Relaxed crystal structures

BaHf4S8 (R-3m), relaxed in r2SCAN+rVV10:
{"group": "R-3m", "cell": {"a": 7.202, "c": 22.559}, "sites": [["Ba", "3a", 0, 0, 0], ["Hf", "3b", 0, 0, 0.5], ["Hf", "9d", 0.5, 0, 0.5], ["S", "6c", 0, 0, 0.2314], ["S", "18h", 0.165, 0.835, 0.5661]]}

KHf4S8 (R-3m), relaxed in r2SCAN+rVV10:
{"group": "R-3m", "cell": {"a": 7.218, "c": 22.935}, "sites": [["K", "3a", 0, 0, 0], ["Hf", "3b", 0, 0, 0.5], ["Hf", "9d", 0.5, 0, 0.5], ["S", "6c", 0, 0, 0.2304], ["S", "18h", 0.1658, 0.8342, 0.564]]}

TlHf4S8 (R-3m), relaxed in r2SCAN+rVV10:
{"group": "R-3m", "cell": {"a": 7.213, "c": 22.946}, "sites": [["Tl", "3a", 0, 0, 0], ["Hf", "3b", 0, 0, 0.5], ["Hf", "9d", 0.5, 0, 0.5], ["S", "6c", 0, 0, 0.2302], ["S", "18h", 0.166, 0.834, 0.5642]]}

CsHf4S8 (R-3m), relaxed in r2SCAN+rVV10:
{"group": "R-3m", "cell": {"a": 7.216, "c": 25.621}, "sites": [["Cs", "3a", 0, 0, 0], ["Hf", "3b", 0, 0, 0.5], ["Hf", "9d", 0.5, 0, 0.5], ["S", "6c", 0, 0, 0.2238], ["S", "18h", 0.166, 0.834, 0.5572]]}

RbHf4S8 (R-3m), relaxed in r2SCAN+rVV10:
{"group": "R-3m", "cell": {"a": 7.216, "c": 24.266}, "sites": [["Rb", "3a", 0, 0, 0], ["Hf", "3b", 0, 0, 0.5], ["Hf", "9d", 0.5, 0, 0.5], ["S", "6c", 0, 0, 0.227], ["S", "18h", 0.1659, 0.8341, 0.5605]]}
